Relaxed surfaces of MgGa2GeN4 (I-42m)

Miller indices refer to the conventional cell with roughly a = 4.6 Å, c = 8.9 Å. A slab's termination, or an adsorbate's site, needn't be the most stable one. Unless it was free, the lattice is the bulk crystal's, which may come from another functional.

A (001) slab with Ge2 beyond the crystal's formula (Ga12Ge8Mg6N24), relaxed in r2SCAN:
50
Lattice="4.5741 0 0 0 9.1482 0 0 0 27.5419" pbc="T T F"
Mg 0.001 9.147 7.169
Ge 2.631 2.013 7.28
Ge 1.945 7.132 7.28
N 1.207 1.228 8.232
N 3.367 7.918 8.233
N 3.306 3.322 8.291
N 1.267 5.826 8.293
Ga 0.035 2.355 9.348
Ga 2.286 4.573 9.314
Ga 2.287 0 9.415
Ga 4.539 6.793 9.351
N 3.527 1.072 10.446
N 1.048 8.077 10.447
N 1.071 3.524 10.471
N 3.501 5.622 10.471
Ge 0.001 0.001 11.566
Mg 2.295 2.298 11.566
Ge 4.573 4.572 11.573
Mg 2.279 6.85 11.567
N 1.064 1.064 12.672
N 3.514 3.511 12.686
N 1.058 5.633 12.682
N 3.511 8.088 12.668
Ga 2.289 0.001 13.768
Ga 0.002 2.286 13.774
Ga 2.285 4.573 13.774
Ga 4.572 6.862 13.768
N 3.351 1.223 14.87
N 1.224 3.347 14.874
N 3.345 5.802 14.86
N 1.227 7.924 14.856
Ge 2.288 2.286 15.976
Mg 4.566 4.586 15.975
Ge 2.286 6.863 15.969
Mg 0.008 9.137 15.976
N 1.24 1.215 17.096
N 3.335 3.358 17.095
N 1.214 5.813 17.07
N 3.358 7.911 17.071
Ga 0 2.287 18.127
Ga 2.252 4.642 18.191
Ga 4.573 6.862 18.228
Ga 2.322 9.08 18.194
N 3.554 5.609 19.249
N 3.495 1.059 19.31
N 1.08 3.517 19.309
N 1.019 8.113 19.251
Ge 0.344 0.274 20.262
Ge 4.232 4.304 20.262
Mg 2.288 2.288 20.373

A (001) slab with Ge2Mg2 beyond the crystal's formula (Ga12Ge8Mg8N24), relaxed in r2SCAN:
52
Lattice="4.5741 0 0 0 9.1482 0 0 0 27.5419" pbc="T T F"
Ge 2.316 6.834 7.012
Mg 4.272 4.898 7.149
Ge 1.966 2.59 7.187
Mg 0.377 8.735 7.194
N 1.23 1.204 8.207
N 3.339 3.344 8.213
N 1.178 5.761 8.276
N 3.399 7.954 8.274
Ga 2.344 0.001 9.349
Ga 4.534 2.271 9.343
Ga 2.233 4.592 9.376
Ga 4.571 6.853 9.382
N 3.517 1.073 10.471
N 1.045 3.473 10.452
N 3.493 5.615 10.466
N 1.086 8.096 10.455
Mg 2.277 2.276 11.579
Ge 4.563 4.551 11.563
Mg 2.286 6.86 11.571
Ge 0.015 9.145 11.565
N 1.062 1.05 12.69
N 3.508 3.497 12.679
N 1.057 5.619 12.664
N 3.522 8.084 12.674
Ga 4.567 2.275 13.777
Ga 2.284 4.563 13.765
Ga 0.004 6.85 13.765
Ga 2.292 9.136 13.777
N 3.34 1.22 14.877
N 1.222 3.341 14.859
N 3.352 5.787 14.854
N 1.233 7.903 14.87
Ge 2.271 2.284 15.98
Mg 0.006 4.567 15.963
Ge 2.299 6.838 15.976
Mg 0.005 9.143 15.97
N 1.201 1.234 17.088
N 3.343 3.361 17.073
N 1.242 5.761 17.089
N 3.369 7.901 17.074
Ga 4.517 2.288 18.193
Ga 2.326 4.559 18.199
Ga 0.054 6.879 18.166
Ga 2.291 9.14 18.16
N 3.463 1.092 19.268
N 1.057 3.492 19.335
N 3.522 5.632 19.329
N 1.109 8.048 19.266
Mg 1.91 1.873 20.347
Ge 0.32 4.877 20.356
Mg 2.589 7.185 20.393
Ge 4.546 9.121 20.529

A (001) slab with Ga4Ge2N4 beyond the crystal's formula (Ga12Ge6Mg4N20), relaxed in r2SCAN:
42
Lattice="4.5741 0 0 0 9.1482 0 0 0 27.5419" pbc="T T F"
Ge 4.496 0.137 7.065
N 3.462 8.169 8.215
N 0.97 1.11 8.275
Ga 2.229 0.082 9.259
Ga 0.018 2.313 9.36
Ga 2.779 4.146 9.407
Ga 4.32 7.159 9.475
N 3.35 5.778 10.402
N 1.214 7.905 10.43
N 3.33 1.224 10.472
N 1.281 3.388 10.458
Ge 2.257 6.835 11.545
Mg 4.572 0.03 11.565
Ge 2.295 2.273 11.583
Mg 0.06 4.591 11.562
N 1.226 1.225 12.69
N 3.371 3.359 12.669
N 1.229 5.805 12.695
N 3.337 7.91 12.65
Ga 0.012 2.296 13.773
Ga 2.299 4.566 13.769
Ga 4.567 6.875 13.774
Ga 2.28 9.134 13.768
N 3.516 1.056 14.847
N 1.084 3.502 14.873
N 3.513 5.636 14.852
N 1.05 8.099 14.892
Ge 4.544 0.026 15.997
Mg 2.347 2.271 15.98
Ge 0.008 4.588 15.959
Mg 2.285 6.831 15.977
N 1.063 1.083 17.14
N 3.568 3.473 17.084
N 1.043 5.637 17.07
N 3.501 8.104 17.112
Ga 0.492 2.715 18.135
Ga 2.033 8.85 18.067
Ga 2.305 4.548 18.182
Ga 4.516 6.779 18.282
N 3.257 5.751 19.267
N 1.175 7.84 19.327
Ge 2.209 6.725 20.477

A (001) slab with GeMg beyond the crystal's formula (Ga10Ge6Mg6N20, net moment 2 μB), relaxed in r2SCAN:
42
Lattice="4.5741 0 0 0 9.1482 0 0 0 27.5419" pbc="T T F"
Ga 2.287 0 7.709
N 3.55 1.131 8.22
N 1.024 8.018 8.22
Ge 0 0 9.343
Mg 2.313 2.411 9.333
Ge 0 4.574 9.304
Mg 2.261 6.737 9.333
N 1.067 1.102 10.412
N 3.508 8.046 10.412
N 3.503 3.527 10.524
N 1.071 5.621 10.524
Ga 2.287 0 11.525
Ga 4.568 2.297 11.568
Ga 2.287 4.574 11.613
Ga 0.006 6.851 11.568
N 3.347 1.197 12.641
N 1.227 7.951 12.641
N 1.22 3.325 12.686
N 3.354 5.824 12.686
Mg 0 0 13.771
Ge 2.287 2.254 13.771
Mg 0 4.574 13.771
Ge 2.287 6.894 13.771
N 1.227 1.197 14.901
N 3.354 3.325 14.856
N 1.22 5.824 14.856
N 3.347 7.951 14.901
Ga 2.287 4.574 15.929
Ga 2.287 0 16.017
Ga 0.006 2.297 15.974
Ga 4.568 6.851 15.974
N 1.071 3.527 17.018
N 3.503 5.621 17.018
N 3.508 1.102 17.13
N 1.067 8.046 17.13
Ge 0 0 18.199
Mg 2.261 2.411 18.209
Ge 0 4.574 18.238
Mg 2.313 6.737 18.209
N 1.024 1.131 19.322
N 3.55 8.018 19.322
Ga 2.287 0 19.833
